Relaxed point defects in Cd5ZnO6 (C2/m)

Each is one defect in a periodic cell, named by the atoms that it adds and removes. Nearby atoms may have rearranged, and its site needn't be the most stable one. Unless it was free, the lattice is the bulk crystal's, which may come from another functional.

One O vacancy (Cd40O47Zn8), relaxed in HSE06:
95
Lattice="3.77 0 -10.701 -7.5898 0 -10.7003 9.4499 9.8615 -10.7013" pbc="T T T"
Cd 6.584 8.23 -26.751
Cd 3.74 9.855 -26.744
O 1.87 6.488 -25.416
O 4.722 8.281 -25.396
Cd -0.036 3.283 -24.063
Cd 5.641 6.577 -24.081
Cd 2.796 8.21 -24.082
Cd 8.48 8.223 -24.087
O 1.034 4.932 -22.827
O 3.702 6.493 -22.779
O 6.55 8.301 -22.779
O 3.872 9.86 -22.835
O 9.559 9.858 -22.845
Cd 1.854 3.296 -21.392
Cd -0.97 4.933 -21.405
Cd 1.856 6.566 -21.402
Cd 4.692 8.238 -21.414
Cd 10.381 8.233 -21.404
O 5.67 6.524 -20.07
O -2.841 1.579 -20.01
O -0.014 3.368 -20.018
O 2.68 4.931 -19.957
O -0.006 6.509 -20.04
O 2.838 8.287 -20.046
O 8.515 8.279 -20.05
Zn 6.515 5.071 -18.844
Cd 0.921 1.647 -18.722
Cd -1.926 3.282 -18.702
Zn 0.919 4.925 -18.722
Cd 3.737 6.583 -18.723
Cd 0.912 8.214 -18.726
Cd 6.598 8.238 -18.725
Zn 3.758 9.856 -18.726
Zn 9.435 9.852 -18.731
O -3.682 0 -17.495
O -0.849 4.924 -17.485
O 4.912 4.909 -17.515
O 7.691 9.856 -17.493
O -1.007 1.575 -17.405
O 1.839 3.359 -17.409
O 1.83 6.491 -17.413
O 7.505 6.45 -17.425
O 4.672 8.283 -17.424
O 10.343 8.295 -17.422
Cd -2.881 1.655 -16.056
Cd -2.875 4.886 -16.063
Cd 5.657 6.563 -16.053
Cd 8.494 8.219 -16.052
Cd -0.026 0.002 -16.048
Cd -0.016 3.293 -16.042
Cd 2.812 4.928 -16.041
Cd -0.028 6.561 -16.049
O -4.719 1.562 -14.668
O 0.975 1.568 -14.684
O -1.862 3.376 -14.661
O 3.831 3.369 -14.703
O 3.801 6.512 -14.701
O 6.633 8.287 -14.7
O -2.054 0.026 -14.633
O 0.807 4.927 -14.613
O 6.477 4.924 -14.614
O 9.312 9.855 -14.612
Zn -3.81 0.003 -13.373
Cd -0.963 1.646 -13.37
Cd 4.71 1.645 -13.372
Cd 1.883 3.284 -13.378
Zn -0.971 4.929 -13.377
Zn 4.714 4.925 -13.377
Cd 7.552 6.577 -13.379
O 2.789 1.579 -12.056
O 2.955 4.935 -12.139
O 5.622 6.498 -12.065
O 8.459 8.293 -12.068
O -2.895 1.576 -12.047
O -0.048 3.349 -12.049
O 5.624 3.362 -12.048
Cd -1.912 0.003 -10.702
Cd -4.755 1.635 -10.694
Cd 0.928 1.635 -10.701
Cd 3.77 3.298 -10.696
Cd 0.916 4.924 -10.72
Cd 3.779 6.574 -10.723
O -3.937 0.002 -9.259
O 1.748 0.017 -9.252
O -0.923 1.568 -9.329
O 1.939 3.371 -9.301
O 4.541 4.905 -9.198
Cd 2.828 1.643 -8.013
Cd -0.01 3.284 -8.021
Cd 5.666 6.573 -8.025
O 0.929 1.595 -6.693
Cd 1.932 3.292 -5.356
Cd -0.946 1.632 -5.348
Zn -1.897 0.001 -2.679
Cd 0.001 0.002 -0.002

F in place of one O atom (Cd60FO71Zn12, charge +1), relaxed in r2SCAN:
144
Lattice="10.4036 -4.9308 -5.3502 -4.749 4.9308 -10.6984 7.564 9.8616 -5.35" pbc="T T T"
O 11.228 9.861 -19.93
Cd 12.241 8.158 -18.763
Cd 9.429 6.569 -18.722
Zn 9.442 9.862 -18.72
O 10.527 4.934 -17.493
O 7.694 9.864 -17.481
O 7.504 3.36 -17.409
O 7.506 6.497 -17.415
O 10.368 8.302 -17.415
Cd 5.659 3.297 -16.053
Cd 5.655 13.146 -16.056
Cd 8.498 4.93 -16.047
Cd 5.655 6.572 -16.046
Cd 11.331 6.567 -16.044
Cd 8.486 8.214 -16.049
Cd 14.208 8.16 -15.993
Cd 5.66 9.862 -16.044
Cd 11.237 9.86 -15.977
O 3.8 3.39 -14.702
O 9.485 3.358 -14.679
O 3.803 6.507 -14.686
O 9.482 6.5 -14.677
O 15.177 6.479 -14.665
O 6.643 8.297 -14.673
O 12.331 8.304 -14.7
O 6.64 11.439 -14.676
O 6.652 1.521 -14.617
O 6.463 4.922 -14.604
O 12.15 4.931 -14.607
O 3.622 9.876 -14.602
O 9.293 9.862 -14.597
O 3.812 13.278 -14.612
Zn 7.687 0.001 -13.454
Cd 4.679 1.704 -13.415
Cd 10.408 1.652 -13.373
Cd 1.869 3.292 -13.378
Cd 7.557 3.286 -13.372
Zn 4.708 4.948 -13.38
Zn 10.392 4.93 -13.373
Cd 1.875 6.577 -13.379
Cd 7.552 6.574 -13.37
Cd 13.228 6.567 -13.365
Cd 4.713 8.221 -13.374
Cd 10.389 8.208 -13.361
Zn 1.869 9.847 -13.38
Zn 7.547 9.862 -13.369
Cd 4.714 11.51 -13.369
F 5.726 0 -12.081
O 8.408 1.516 -12.094
O 2.808 1.556 -12.069
O 5.63 3.319 -12.059
O -0.05 3.36 -12.074
O 11.296 3.362 -12.065
O 2.968 4.927 -12.146
O 8.638 4.923 -12.133
O 14.32 4.927 -12.132
O -0.054 6.5 -12.077
O 5.62 6.489 -12.071
O 11.301 6.492 -12.067
O 2.783 8.305 -12.071
O 8.457 8.296 -12.064
O 5.794 9.87 -12.131
O 2.785 11.473 -12.054
Cd 9.452 0.002 -10.701
Cd 12.294 1.638 -10.697
Cd 0.925 1.651 -10.702
Cd 3.774 3.291 -10.697
Cd 9.463 3.3 -10.695
Cd 15.126 3.288 -10.704
Cd -4.741 4.932 -10.69
Cd 0.948 4.933 -10.711
Cd 6.61 4.94 -10.7
Cd 12.292 4.93 -10.693
Cd -1.906 6.579 -10.708
Cd 3.775 6.572 -10.698
Cd 9.451 6.572 -10.694
Cd 15.127 6.57 -10.706
Cd 0.932 8.218 -10.701
Cd 6.612 8.222 -10.694
Cd 3.769 9.854 -10.698
Cd 9.45 9.859 -10.697
Cd 6.618 11.496 -10.692
Cd 6.647 1.703 -10.646
O 4.77 1.553 -9.353
O 10.428 -1.57 -9.333
O 7.414 0.001 -9.292
O 10.434 1.574 -9.338
O 1.928 3.355 -9.331
O 7.618 3.384 -9.323
O 13.292 3.368 -9.323
O -1.027 4.932 -9.305
O 4.591 4.926 -9.261
O 10.274 4.938 -9.253
O 1.931 6.499 -9.331
O 7.603 6.5 -9.326
O 13.297 6.493 -9.328
O 4.765 8.295 -9.326
O 10.445 8.295 -9.327
O 7.427 9.859 -9.25
Cd 8.512 -1.642 -8.015
Zn 5.666 -0.002 -8.029
Zn 11.346 0 -8.026
Cd 2.827 1.649 -8.012
Cd 8.515 1.649 -8.019
Cd 0 3.28 -8.021
Cd 5.665 3.291 -8.019
Cd 11.351 3.291 -8.022
Zn 2.829 4.932 -8.026
Zn 8.512 4.939 -8.02
Cd 5.67 6.576 -8.021
Cd 11.354 6.575 -8.026
Cd 2.832 8.216 -8.023
Cd 8.511 8.219 -8.023
Zn 5.673 9.857 -8.02
O 3.91 -0.002 -6.8
O 9.592 0.005 -6.798
O 1.064 4.931 -6.79
O 6.754 4.931 -6.791
O 9.422 -3.361 -6.704
O 6.574 -1.566 -6.733
O 0.885 1.569 -6.713
O 6.573 1.566 -6.738
O -1.997 3.414 -6.738
O 3.731 3.361 -6.722
O 9.421 3.37 -6.715
O 3.733 6.494 -6.72
O 9.418 6.503 -6.706
O 6.582 8.294 -6.703
Cd 7.556 0.012 -5.36
Cd 4.725 1.636 -5.352
Cd 7.566 3.296 -5.352
Cd 4.72 4.922 -5.357
Cd 7.566 6.568 -5.354
Cd 4.727 -1.639 -5.35
Cd 1.885 3.291 -5.345
O 2.872 1.565 -3.982
O 5.713 3.359 -3.989
O 5.706 6.474 -3.997
O 5.539 0 -3.916
O 2.691 4.927 -3.905
Zn 3.784 0.001 -2.676
Cd 0.945 1.641 -2.673
Cd 3.785 3.284 -2.679
O 2.029 0 -1.427
